Relaxed structures from a DFT study of the Si vacancy at the Si core of the basal 30° Shockley partial in SiC (P63mc)

They can include metastable forms and reference structures, such as a clean host or a free molecule. Learned potentials proposed many of the starting structures, and made any amorphous part.

The defect in the perfect supercell (C448Si447, charge +2), relaxed in r2SCAN:
895
Lattice="18.6574 -20.1532 -1.5388 18.6574 20.1532 1.5388 0 0 12.3107" pbc="T T T"
C 17.77 -15.761 0.002
Si 15.984 -15.118 0.008
Si 21.316 -15.132 0
C 15.994 -13.236 0.006
C 21.317 -13.246 -0.003
Si 14.213 -12.597 0.004
Si 19.545 -12.604 0.003
Si 24.877 -12.599 -0.001
C 14.216 -10.706 0.002
C 19.545 -10.712 0.002
C 24.876 -10.706 0
Si 10.661 -10.078 -0.001
Si 15.992 -10.08 0.002
Si 21.322 -10.083 0.001
Si 26.654 -10.079 -0.001
C 10.661 -8.19 -0.003
C 15.993 -8.194 0
C 21.323 -8.196 0.001
C 26.654 -8.191 0
Si 7.108 -7.559 -0.005
Si 12.439 -7.56 -0.002
Si 17.77 -7.561 0.001
Si 23.1 -7.561 0.001
Si 28.431 -7.559 0
C 7.104 -5.661 -0.008
C 12.437 -5.665 -0.003
C 17.769 -5.667 0
C 23.101 -5.667 0.001
C 28.433 -5.663 0.001
Si 5.331 -5.041 -0.01
Si 10.662 -5.041 -0.005
Si 15.993 -5.042 -0.001
Si 21.323 -5.042 0
Si 26.654 -5.041 0.001
Si 31.985 -5.038 0
C 10.658 -3.152 -0.006
C 15.992 -3.153 -0.002
C 21.324 -3.154 0
C 26.658 -3.152 0.002
C 5.321 -3.147 -0.015
C 31.994 -3.146 0.003
Si 3.552 -2.525 -0.013
Si 8.884 -2.522 -0.009
Si 14.216 -2.521 -0.004
Si 19.547 -2.522 -0.001
Si 24.878 -2.521 0.001
Si 30.21 -2.52 0.004
C 3.494 -0.632 -0.035
C 8.877 -0.627 -0.009
C 14.213 -0.626 -0.004
C 19.547 -0.627 -0.001
C 24.881 -0.626 0.002
C 30.222 -0.624 0.005
Si 21.324 -0.003 0
Si 26.656 -0.002 0.003
Si 31.991 0.006 0.008
Si 17.738 -17.638 0.055
C 35.763 -0.51 0.061
C 37.088 0.164 0.39
C 0.726 -0.511 1.371
C 20.431 -15.745 1.545
Si 18.659 -15.118 1.55
C 13.326 -13.228 1.544
C 18.654 -13.237 1.542
C 23.986 -13.232 1.538
Si 16.878 -12.598 1.545
Si 22.21 -12.603 1.538
C 11.55 -10.702 1.538
C 16.88 -10.707 1.541
C 22.209 -10.71 1.539
Si 13.326 -10.078 1.54
Si 18.657 -10.081 1.541
Si 23.988 -10.081 1.539
C 7.995 -8.188 1.534
C 13.327 -8.191 1.538
C 18.658 -8.195 1.54
C 23.989 -8.194 1.539
C 29.321 -8.188 1.538
Si 9.773 -7.559 1.535
Si 15.104 -7.56 1.539
Si 20.435 -7.562 1.54
Si 25.765 -7.56 1.539
C 9.77 -5.663 1.534
C 15.104 -5.666 1.537
C 20.435 -5.668 1.539
C 25.767 -5.665 1.54
C 31.1 -5.66 1.539
Si 7.996 -5.041 1.531
Si 13.327 -5.041 1.536
Si 18.658 -5.042 1.539
Si 23.989 -5.042 1.54
Si 29.32 -5.04 1.54
C 13.325 -3.152 1.535
C 18.658 -3.154 1.538
C 23.991 -3.153 1.54
C 7.989 -3.15 1.528
C 29.325 -3.15 1.541
Si 6.216 -2.522 1.526
Si 11.55 -2.521 1.533
Si 16.881 -2.522 1.537
Si 22.212 -2.522 1.539
Si 27.544 -2.521 1.541
Si 32.879 -2.519 1.538
C 6.195 -0.627 1.518
C 11.546 -0.626 1.532
C 16.88 -0.626 1.536
C 22.214 -0.627 1.539
C 27.549 -0.626 1.542
C 32.897 -0.622 1.536
Si 2.61 0.032 1.495
Si 7.989 -0.002 1.526
Si 13.326 -0.002 1.534
Si 18.658 -0.003 1.537
Si 23.99 -0.003 1.54
Si 29.322 0 1.543
C 2.662 1.891 1.547
C 7.988 1.885 1.532
C 13.324 1.887 1.535
C 18.657 1.887 1.537
C 23.989 1.886 1.54
C 29.32 1.887 1.545
Si 4.445 2.522 1.537
Si 9.772 2.518 1.534
Si 15.103 2.518 1.536
Si 20.434 2.517 1.538
Si 25.764 2.518 1.542
Si 31.089 2.522 1.549
C 4.436 4.407 1.537
C 9.769 4.412 1.535
C 15.102 4.414 1.536
C 20.434 4.414 1.538
C 25.765 4.413 1.541
C 31.095 4.413 1.547
Si 7.995 5.036 1.536
Si 13.326 5.037 1.536
Si 18.657 5.037 1.537
Si 23.987 5.036 1.539
Si 29.315 5.039 1.544
C 7.994 6.923 1.537
C 13.327 6.927 1.536
C 18.657 6.928 1.536
C 23.988 6.926 1.537
C 29.319 6.925 1.541
Si 11.55 7.557 1.537
Si 16.881 7.557 1.536
Si 22.211 7.556 1.536
Si 27.54 7.557 1.539
C 11.551 9.453 1.538
C 16.882 9.456 1.535
C 22.211 9.454 1.534
C 27.542 9.452 1.537
Si 13.328 10.077 1.537
Si 18.658 10.075 1.534
Si 23.988 10.075 1.535
C 13.33 11.969 1.537
C 18.66 11.972 1.53
C 23.986 11.969 1.533
Si 15.105 12.599 1.536
Si 20.436 12.593 1.53
C 15.11 14.502 1.536
C 20.438 14.501 1.523
Si 18.668 15.111 1.514
C 18.682 17.044 1.49
C 18.651 -18.258 1.562
Si 20.434 -17.626 1.551
C 15.102 -15.738 1.551
Si 34.645 0.031 1.597
C 34.637 1.896 1.561
Si 16.93 17.677 1.555
C 3.502 -0.621 3.031
Si 19.508 17.677 3.035
Si 17.759 -17.622 3.104
C 17.767 -15.74 3.09
Si 15.988 -15.11 3.09
Si 21.325 -15.114 3.081
C 15.991 -13.229 3.084
C 21.321 -13.233 3.08
Si 14.212 -12.595 3.082
Si 19.545 -12.6 3.083
Si 24.877 -12.597 3.077
C 14.215 -10.704 3.079
C 19.544 -10.709 3.08
C 24.876 -10.705 3.078
Si 10.661 -10.078 3.077
Si 15.992 -10.079 3.08
Si 21.322 -10.082 3.079
Si 26.654 -10.079 3.077
C 10.661 -8.19 3.075
C 15.993 -8.193 3.078
C 21.323 -8.195 3.078
C 26.655 -8.19 3.078
Si 7.108 -7.558 3.071
Si 12.439 -7.559 3.076
Si 17.77 -7.561 3.079
Si 23.1 -7.561 3.078
Si 28.431 -7.559 3.078
C 7.103 -5.661 3.069
C 12.437 -5.665 3.075
C 17.77 -5.667 3.078
C 23.101 -5.667 3.079
C 28.434 -5.663 3.079
Si 5.329 -5.038 3.067
Si 10.662 -5.041 3.072
Si 15.993 -5.042 3.076
Si 21.324 -5.042 3.078
Si 26.655 -5.041 3.079
Si 31.987 -5.038 3.076
C 10.658 -3.151 3.07
C 15.992 -3.153 3.075
C 21.324 -3.154 3.078
C 26.658 -3.152 3.08
C 5.318 -3.146 3.061
C 31.995 -3.145 3.078
Si 3.543 -2.515 3.058
Si 8.883 -2.521 3.067
Si 14.216 -2.521 3.074
Si 19.547 -2.522 3.077
Si 24.878 -2.521 3.079
Si 30.211 -2.52 3.08
C 8.875 -0.626 3.064
C 14.213 -0.626 3.073
C 19.547 -0.627 3.077
C 24.882 -0.626 3.079
C 30.219 -0.625 3.08
C 35.527 -0.616 3.104
Si 5.309 0.001 3.052
Si 10.659 -0.002 3.069
Si 15.992 -0.002 3.075
Si 21.324 -0.003 3.078
Si 26.657 -0.002 3.081
Si 31.988 0.003 3.09
Si 37.271 0.03 3.102
C 5.322 1.885 3.071
C 10.657 1.886 3.072
C 15.991 1.887 3.075
C 21.323 1.887 3.077
C 26.656 1.886 3.081
C 31.983 1.888 3.089
Si 7.107 2.518 3.072
Si 12.437 2.518 3.074
Si 17.769 2.518 3.076
Si 23.099 2.517 3.079
Si 28.428 2.519 3.084
Si 33.744 2.531 3.104
C 7.103 4.41 3.074
C 12.436 4.413 3.074
C 17.768 4.414 3.075
C 23.1 4.413 3.078
C 28.431 4.412 3.083
Si 5.331 5.038 3.076
Si 10.661 5.037 3.074
Si 15.992 5.037 3.075
Si 21.322 5.036 3.076
Si 26.651 5.037 3.08
Si 31.978 5.042 3.086
C 10.661 6.926 3.075
C 15.992 6.928 3.075
C 21.322 6.927 3.075
C 26.653 6.926 3.078
Si 8.885 7.556 3.076
Si 14.216 7.558 3.075
Si 19.546 7.557 3.074
Si 24.876 7.556 3.076
Si 30.205 7.558 3.08
C 8.885 9.45 3.077
C 14.217 9.456 3.075
C 19.546 9.456 3.072
C 24.876 9.453 3.073
Si 10.662 10.075 3.077
Si 15.993 10.078 3.074
Si 21.323 10.075 3.072
Si 26.654 10.075 3.075
C 15.996 11.974 3.073
C 21.322 11.97 3.069
Si 12.439 12.596 3.076
Si 17.772 12.6 3.067
Si 23.097 12.599 3.07
C 17.777 14.513 3.058
C 23.089 14.504 3.066
Si 15.998 15.126 3.069
Si 21.313 15.125 3.067
C 16.013 17.031 3.069
C 21.293 17.04 3.056
Si 18.653 -20.15 4.6
C 18.66 -18.271 4.63
Si 20.437 -17.631 4.616
C 15.105 -15.743 4.629
C 20.434 -15.745 4.619
Si 18.659 -15.117 4.628
C 13.327 -13.23 4.621
C 18.656 -13.235 4.624
C 23.986 -13.231 4.617
Si 16.879 -12.597 4.623
Si 22.211 -12.598 4.619
C 11.55 -10.703 4.616
C 16.88 -10.707 4.62
C 22.21 -10.707 4.619
Si 13.326 -10.078 4.618
Si 18.657 -10.082 4.62
Si 23.988 -10.08 4.618
C 7.995 -8.189 4.61
C 13.327 -8.191 4.616
C 18.658 -8.195 4.618
C 23.989 -8.193 4.617
C 29.321 -8.188 4.616
Si 9.774 -7.559 4.613
Si 15.104 -7.56 4.617
Si 20.435 -7.562 4.618
Si 25.766 -7.56 4.617
C 9.771 -5.664 4.611
C 15.104 -5.666 4.615
C 20.435 -5.668 4.617
C 25.768 -5.665 4.618
C 31.102 -5.659 4.616
Si 7.997 -5.041 4.608
Si 13.327 -5.041 4.614
Si 18.658 -5.042 4.617
Si 23.989 -5.042 4.618
Si 29.321 -5.04 4.618
C 7.991 -3.151 4.604
C 13.325 -3.152 4.612
C 18.658 -3.154 4.616
C 23.991 -3.153 4.618
C 29.327 -3.149 4.62
Si 6.218 -2.521 4.599
Si 11.55 -2.521 4.61
Si 16.881 -2.522 4.614
Si 22.213 -2.522 4.617
Si 27.545 -2.521 4.619
Si 32.872 -2.52 4.623
C 0.888 -0.625 4.587
C 6.202 -0.626 4.591
C 11.545 -0.626 4.609
C 16.88 -0.626 4.614
C 22.214 -0.627 4.617
C 27.551 -0.626 4.62
C 32.874 -0.624 4.63
Si 2.664 0.005 4.594
Si 7.99 -0.001 4.601
Si 13.326 -0.002 4.611
Si 18.658 -0.003 4.615
Si 23.991 -0.003 4.618
Si 29.324 -0.001 4.624
Si 34.636 0.005 4.645
C 2.663 1.887 4.616
C 7.991 1.886 4.609
C 13.324 1.887 4.612
C 18.657 1.887 4.615
C 23.99 1.886 4.618
C 29.321 1.886 4.624
C 34.648 1.889 4.633
Si 4.444 2.522 4.612
Si 9.772 2.518 4.611
Si 15.103 2.518 4.614
Si 20.434 2.517 4.616
Si 25.765 2.517 4.62
Si 31.09 2.52 4.629
C 4.44 4.411 4.615
C 9.77 4.412 4.613
C 15.102 4.414 4.614
C 20.434 4.414 4.615
C 25.765 4.412 4.619
C 31.097 4.412 4.625
Si 7.996 5.037 4.613
Si 13.326 5.037 4.614
Si 18.657 5.037 4.614
Si 23.987 5.036 4.617
Si 29.316 5.038 4.622
C 7.994 6.924 4.615
C 13.326 6.927 4.614
C 18.657 6.928 4.613
C 23.988 6.926 4.614
C 29.319 6.925 4.619
Si 11.55 7.557 4.614
Si 16.88 7.558 4.613
Si 22.211 7.556 4.613
Si 27.541 7.557 4.617
C 11.551 9.453 4.615
C 16.881 9.457 4.613
C 22.211 9.454 4.611
C 27.542 9.451 4.614
Si 13.328 10.077 4.615
Si 18.657 10.077 4.61
Si 23.988 10.075 4.611
C 13.331 11.969 4.614
C 18.658 11.973 4.606
C 23.986 11.968 4.608
Si 15.106 12.6 4.611
Si 20.434 12.597 4.607
C 15.112 14.502 4.609
C 20.433 14.5 4.603
Si 18.662 15.124 4.6
C 18.656 17.029 4.587
Si 16.875 17.639 4.626
Si 7.11 -7.561 6.149
C 7.108 -5.665 6.147
Si 5.336 -5.045 6.143
Si 10.662 -5.041 6.15
C 5.332 -3.153 6.139
C 10.659 -3.152 6.148
Si 3.563 -2.526 6.129
Si 8.885 -2.522 6.144
C 3.556 -0.629 6.123
C 8.876 -0.626 6.142
Si 5.335 -0.001 6.135
Si 10.659 -0.002 6.147
C 5.328 1.885 6.148
Si 7.11 2.519 6.149
C 19.545 9.456 6.149
Si 21.323 10.074 6.149
C 21.323 11.967 6.145
Si 17.77 12.597 6.145
Si 23.101 12.593 6.147
C 17.773 14.5 6.139
C 23.099 14.491 6.144
Si 21.326 15.11 6.142
C 21.32 17.004 6.135
Si 19.55 17.63 6.132
Si 17.767 -17.647 6.168
C 17.773 -15.758 6.172
Si 15.992 -15.118 6.167
Si 21.325 -15.118 6.156
C 15.994 -13.235 6.162
C 21.321 -13.236 6.159
Si 14.215 -12.598 6.16
Si 19.544 -12.604 6.163
Si 24.876 -12.599 6.156
C 14.216 -10.706 6.157
C 19.545 -10.712 6.16
C 24.876 -10.706 6.157
Si 10.661 -10.079 6.154
Si 15.992 -10.081 6.158
Si 21.322 -10.083 6.159
Si 26.654 -10.079 6.155
C 10.661 -8.19 6.152
C 15.993 -8.194 6.156
C 21.323 -8.196 6.157
C 26.655 -8.191 6.156
Si 12.439 -7.56 6.154
Si 17.77 -7.561 6.156
Si 23.1 -7.561 6.156
Si 28.432 -7.558 6.156
C 12.438 -5.665 6.152
C 17.769 -5.668 6.155
C 23.101 -5.667 6.156
C 28.435 -5.662 6.157
Si 15.993 -5.042 6.154
Si 21.324 -5.042 6.156
Si 26.655 -5.041 6.157
Si 31.986 -5.039 6.157
C 15.991 -3.153 6.153
C 21.324 -3.154 6.156
C 26.66 -3.151 6.159
C 31.992 -3.148 6.162
Si 14.215 -2.521 6.151
Si 19.547 -2.522 6.155
Si 24.879 -2.521 6.157
Si 30.21 -2.52 6.162
C 14.213 -0.626 6.151
C 19.547 -0.627 6.154
C 24.883 -0.626 6.158
C 30.217 -0.625 6.166
C 35.546 -0.626 6.171
Si 15.992 -0.002 6.152
Si 21.324 -0.003 6.155
Si 26.658 -0.002 6.16
Si 31.987 0.001 6.172
C 10.657 1.887 6.15
C 15.99 1.887 6.152
C 21.323 1.887 6.155
C 26.656 1.886 6.16
C 31.988 1.886 6.169
Si 12.438 2.518 6.151
Si 17.768 2.518 6.153
Si 23.099 2.517 6.156
Si 28.429 2.518 6.162
Si 33.756 2.522 6.172
C 7.106 4.411 6.152
C 12.436 4.413 6.152
C 17.768 4.414 6.153
C 23.1 4.413 6.155
C 28.431 4.412 6.161
Si 5.333 5.038 6.153
Si 10.661 5.037 6.152
Si 15.992 5.037 6.153
Si 21.322 5.036 6.154
Si 26.652 5.037 6.158
Si 31.981 5.039 6.164
C 10.66 6.926 6.153
C 15.992 6.928 6.152
C 21.322 6.927 6.152
C 26.654 6.925 6.155
Si 8.885 7.556 6.154
Si 14.215 7.558 6.153
Si 19.545 7.557 6.151
Si 24.876 7.556 6.153
Si 30.205 7.557 6.158
C 8.885 9.451 6.155
C 14.216 9.455 6.153
C 24.876 9.453 6.15
Si 10.662 10.075 6.154
Si 15.992 10.077 6.152
Si 26.654 10.074 6.152
C 15.994 11.972 6.151
Si 12.44 12.596 6.154
Si 15.993 15.114 6.152
C 15.995 17.007 6.158
C 18.678 -18.308 7.731
Si 20.439 -17.639 7.686
C 20.434 -15.758 7.694
C 15.106 -15.745 7.705
Si 18.659 -15.135 7.71
C 13.328 -13.231 7.699
C 18.655 -13.249 7.705
C 23.985 -13.236 7.697
Si 16.881 -12.603 7.7
Si 22.21 -12.605 7.699
C 11.551 -10.703 7.694
C 16.881 -10.711 7.697
C 22.21 -10.712 7.698
Si 13.327 -10.08 7.695
Si 18.657 -10.083 7.698
Si 23.988 -10.082 7.696
C 7.996 -8.19 7.689
C 13.327 -8.193 7.694
C 18.658 -8.196 7.696
C 23.988 -8.194 7.695
C 29.322 -8.188 7.694
Si 9.774 -7.56 7.69
Si 15.104 -7.561 7.694
Si 20.435 -7.562 7.695
Si 25.766 -7.56 7.695
C 9.773 -5.665 7.689
C 15.103 -5.667 7.693
C 20.435 -5.668 7.695
C 25.768 -5.665 7.695
C 31.102 -5.659 7.697
Si 8 -5.043 7.685
Si 13.327 -5.041 7.691
Si 18.658 -5.042 7.694
Si 23.989 -5.042 7.695
Si 29.321 -5.04 7.697
C 7.997 -3.153 7.683
C 13.325 -3.152 7.69
C 18.658 -3.154 7.693
C 23.991 -3.153 7.696
C 29.327 -3.149 7.701
Si 6.227 -2.525 7.675
Si 11.55 -2.521 7.688
Si 16.881 -2.522 7.692
Si 22.212 -2.522 7.694
Si 27.545 -2.521 7.699
Si 32.877 -2.521 7.702
C 0.914 -0.642 7.664
C 6.216 -0.629 7.676
C 11.545 -0.626 7.687
C 16.88 -0.626 7.691
C 22.214 -0.627 7.694
C 27.552 -0.626 7.701
C 32.895 -0.625 7.714
Si 2.684 0 7.653
Si 7.999 -0.001 7.683
Si 13.326 -0.002 7.689
Si 18.658 -0.003 7.693
Si 23.99 -0.003 7.696
Si 29.327 -0.001 7.706
Si 34.664 0.002 7.709
C 2.666 1.88 7.689
C 7.991 1.886 7.689
C 13.324 1.887 7.69
C 18.657 1.887 7.692
C 23.989 1.886 7.696
C 29.322 1.886 7.703
C 34.656 1.881 7.713
Si 4.447 2.52 7.685
Si 9.773 2.519 7.69
Si 15.103 2.518 7.691
Si 20.434 2.518 7.693
Si 25.764 2.518 7.697
Si 31.093 2.519 7.705
C 4.441 4.408 7.691
C 9.77 4.412 7.692
C 15.102 4.414 7.691
C 20.434 4.414 7.693
C 25.765 4.413 7.696
C 31.097 4.411 7.703
Si 7.996 5.037 7.692
Si 13.326 5.037 7.691
Si 18.657 5.037 7.692
Si 23.987 5.036 7.694
Si 29.316 5.037 7.699
C 7.994 6.923 7.694
C 13.326 6.927 7.692
C 18.657 6.928 7.691
C 23.988 6.926 7.692
C 29.319 6.924 7.697
Si 11.55 7.557 7.692
Si 16.88 7.557 7.691
Si 22.211 7.555 7.691
Si 27.541 7.556 7.694
C 11.551 9.453 7.693
C 16.88 9.456 7.691
C 22.211 9.453 7.688
C 27.542 9.451 7.691
Si 13.327 10.076 7.692
Si 18.657 10.075 7.688
Si 23.989 10.073 7.689
C 13.329 11.968 7.693
C 18.658 11.969 7.685
C 23.988 11.964 7.686
Si 15.104 12.596 7.691
Si 20.436 12.591 7.684
C 15.109 14.496 7.693
C 20.436 14.49 7.679
Si 18.662 15.108 7.677
C 18.661 17.003 7.67
Si 16.884 17.63 7.694
Si 15.994 -15.132 9.245
Si 21.313 -15.136 9.238
C 15.998 -13.245 9.239
C 21.317 -13.249 9.24
Si 14.216 -12.602 9.237
Si 19.545 -12.606 9.239
Si 24.877 -12.599 9.233
C 14.218 -10.709 9.235
C 19.545 -10.714 9.236
C 24.877 -10.707 9.234
Si 10.662 -10.079 9.232
Si 15.993 -10.082 9.235
Si 21.322 -10.083 9.235
Si 26.654 -10.079 9.233
C 10.661 -8.19 9.23
C 15.993 -8.195 9.233
C 21.323 -8.196 9.234
C 26.655 -8.191 9.233
Si 7.111 -7.562 9.227
Si 12.439 -7.56 9.232
Si 17.77 -7.561 9.234
Si 23.1 -7.561 9.234
Si 28.431 -7.559 9.233
C 7.109 -5.665 9.225
C 12.438 -5.665 9.23
C 17.769 -5.668 9.233
C 23.101 -5.667 9.234
C 28.434 -5.663 9.235
Si 5.339 -5.047 9.218
Si 10.662 -5.042 9.228
Si 15.993 -5.042 9.232
Si 21.323 -5.042 9.233
Si 26.654 -5.041 9.235
Si 31.987 -5.036 9.237
C 5.338 -3.156 9.215
C 10.659 -3.152 9.227
C 15.991 -3.153 9.231
C 21.324 -3.154 9.233
C 26.658 -3.152 9.236
C 31.998 -3.144 9.244
Si 3.575 -2.536 9.193
Si 8.886 -2.522 9.223
Si 14.215 -2.521 9.229
Si 19.547 -2.522 9.232
Si 24.878 -2.521 9.235
Si 30.214 -2.519 9.241
C 3.556 -0.643 9.19
C 8.878 -0.627 9.224
C 14.213 -0.626 9.229
C 19.547 -0.627 9.232
C 24.881 -0.626 9.235
C 30.231 -0.624 9.248
Si 0.037 -0.022 9.179
Si 5.346 -0.001 9.214
Si 10.661 -0.002 9.227
Si 15.992 -0.002 9.23
Si 21.324 -0.003 9.233
Si 26.656 -0.002 9.237
C 5.321 1.881 9.228
C 10.657 1.886 9.229
C 15.991 1.887 9.23
C 21.323 1.887 9.232
C 26.655 1.886 9.237
C 31.99 1.887 9.246
Si 7.109 2.519 9.228
Si 12.438 2.518 9.229
Si 17.768 2.518 9.231
Si 23.099 2.517 9.234
Si 28.428 2.519 9.239
Si 33.755 2.523 9.242
C 7.103 4.409 9.231
C 12.436 4.413 9.23
C 17.768 4.414 9.231
C 23.1 4.413 9.233
C 28.431 4.412 9.238
Si 5.329 5.032 9.231
Si 10.661 5.037 9.23
Si 15.992 5.037 9.23
Si 21.322 5.036 9.231
Si 26.651 5.037 9.235
Si 31.981 5.039 9.241
C 10.661 6.926 9.231
C 15.992 6.928 9.23
C 21.322 6.927 9.23
C 26.654 6.925 9.233
Si 8.885 7.556 9.232
Si 14.215 7.557 9.231
Si 19.545 7.556 9.229
Si 24.876 7.556 9.231
Si 30.206 7.557 9.235
C 8.885 9.45 9.233
C 14.216 9.455 9.231
C 19.546 9.455 9.227
C 24.876 9.452 9.229
Si 10.662 10.075 9.232
Si 15.992 10.076 9.23
Si 21.323 10.072 9.227
Si 26.654 10.073 9.23
C 15.994 11.972 9.231
C 21.324 11.965 9.223
Si 12.44 12.596 9.233
Si 17.77 12.592 9.224
Si 23.103 12.589 9.224
C 17.774 14.496 9.22
C 23.103 14.487 9.221
Si 15.995 15.114 9.231
Si 21.331 15.101 9.213
C 16.002 17.008 9.238
C 21.331 16.994 9.208
Si 19.564 17.617 9.193
Si 17.757 -17.701 9.268
C 17.779 -15.797 9.258
C 35.591 -0.632 9.275
Si 32.007 0.002 9.254
Si 2.703 -0.017 10.706
C 18.668 17.012 10.739
C 18.624 -18.509 10.832
Si 20.413 -17.701 10.796
C 20.41 -15.797 10.774
C 15.1 -15.744 10.783
Si 18.655 -15.129 10.778
C 13.327 -13.23 10.776
C 18.656 -13.246 10.777
C 23.985 -13.236 10.77
Si 16.88 -12.603 10.777
Si 22.21 -12.605 10.773
C 11.55 -10.703 10.771
C 16.881 -10.711 10.774
C 22.21 -10.712 10.773
Si 13.327 -10.08 10.772
Si 18.657 -10.083 10.774
Si 23.988 -10.082 10.772
C 7.996 -8.189 10.768
C 13.327 -8.193 10.771
C 18.658 -8.196 10.773
C 23.988 -8.194 10.772
C 29.321 -8.188 10.772
Si 9.774 -7.56 10.768
Si 15.104 -7.561 10.772
Si 20.435 -7.562 10.773
Si 25.765 -7.56 10.772
C 9.772 -5.664 10.767
C 15.103 -5.667 10.771
C 20.435 -5.668 10.772
C 25.767 -5.666 10.773
C 31.1 -5.66 10.773
Si 7.998 -5.042 10.764
Si 13.327 -5.041 10.769
Si 18.658 -5.042 10.772
Si 23.988 -5.042 10.773
Si 29.319 -5.04 10.774
C 7.992 -3.152 10.763
C 13.325 -3.152 10.768
C 18.658 -3.154 10.771
C 23.991 -3.153 10.773
C 29.325 -3.15 10.776
Si 6.221 -2.525 10.758
Si 11.55 -2.521 10.766
Si 16.881 -2.521 10.77
Si 22.212 -2.522 10.772
Si 27.544 -2.521 10.775
Si 32.885 -2.513 10.784
C 6.206 -0.629 10.758
C 11.546 -0.626 10.766
C 16.88 -0.626 10.769
C 22.213 -0.627 10.772
C 27.55 -0.626 10.776
C 32.931 -0.619 10.805
Si 7.996 -0.003 10.763
Si 13.326 -0.002 10.768
Si 18.658 -0.003 10.77
Si 23.989 -0.003 10.773
Si 29.324 0 10.779
Si 34.707 0.033 10.808
C 2.627 1.847 10.769
C 7.989 1.884 10.766
C 13.324 1.887 10.768
C 18.657 1.887 10.77
C 23.989 1.886 10.773
C 29.322 1.887 10.778
C 34.642 1.892 10.785
Si 4.442 2.506 10.769
Si 9.773 2.518 10.767
Si 15.103 2.518 10.769
Si 20.434 2.517 10.771
Si 25.764 2.518 10.775
Si 31.091 2.522 10.78
C 4.429 4.395 10.772
C 9.769 4.412 10.769
C 15.102 4.414 10.769
C 20.434 4.414 10.77
C 25.765 4.413 10.774
C 31.096 4.413 10.779
Si 7.996 5.036 10.769
Si 13.326 5.037 10.769
Si 18.657 5.036 10.77
Si 23.987 5.036 10.772
Si 29.315 5.038 10.776
C 7.995 6.923 10.771
C 13.327 6.927 10.77
C 18.657 6.928 10.769
C 23.988 6.926 10.77
C 29.319 6.925 10.774
Si 11.551 7.557 10.77
Si 16.88 7.557 10.769
Si 22.211 7.555 10.769
Si 27.54 7.557 10.772
C 11.552 9.453 10.771
C 16.881 9.455 10.769
C 22.211 9.453 10.767
C 27.542 9.451 10.77
Si 13.328 10.077 10.77
Si 18.657 10.073 10.767
Si 23.989 10.072 10.767
C 13.331 11.97 10.771
C 18.659 11.969 10.764
C 23.989 11.965 10.765
Si 15.106 12.6 10.772
Si 20.437 12.587 10.761
C 15.113 14.505 10.777
C 20.439 14.49 10.756
Si 18.666 15.096 10.756
Si 16.885 17.629 10.774
Si 5.322 0 12.29
Si 10.661 -0.002 12.304
Si 15.992 -0.002 12.308
C 5.317 1.879 12.305
C 10.657 1.886 12.306
C 15.991 1.887 12.308
C 21.323 1.887 12.31
C 26.655 1.887 12.314
C 31.984 1.889 12.322
Si 7.107 2.517 12.305
Si 12.438 2.518 12.307
Si 17.769 2.518 12.309
Si 23.099 2.517 12.311
Si 28.428 2.519 12.316
Si 33.746 2.527 12.325
C 7.101 4.408 12.307
C 12.436 4.413 12.308
C 17.768 4.414 12.308
C 23.1 4.413 12.311
C 28.431 4.413 12.315
Si 5.328 5.033 12.309
Si 10.661 5.037 12.308
Si 15.992 5.037 12.308
Si 21.322 5.036 12.309
Si 26.651 5.037 12.313
Si 31.977 5.04 12.318
C 10.661 6.926 12.309
C 15.992 6.928 12.308
C 21.323 6.927 12.308
C 26.653 6.926 12.311
Si 8.885 7.556 12.309
Si 14.216 7.558 12.308
Si 19.546 7.556 12.307
Si 24.876 7.556 12.309
Si 30.205 7.557 12.313
C 8.885 9.45 12.31
C 14.217 9.455 12.309
C 19.546 9.455 12.306
C 24.876 9.453 12.307
Si 10.662 10.075 12.31
Si 15.993 10.076 12.308
Si 21.323 10.072 12.305
Si 26.654 10.074 12.308
C 15.995 11.971 12.308
C 21.323 11.968 12.303
Si 12.439 12.596 12.31
Si 17.77 12.594 12.303
Si 23.102 12.591 12.302
C 17.775 14.501 12.297
C 23.101 14.494 12.298
Si 15.999 15.127 12.317
Si 21.328 15.096 12.291
C 16.018 17.041 12.331
C 21.337 17.013 12.28
Si 19.575 17.578 12.252
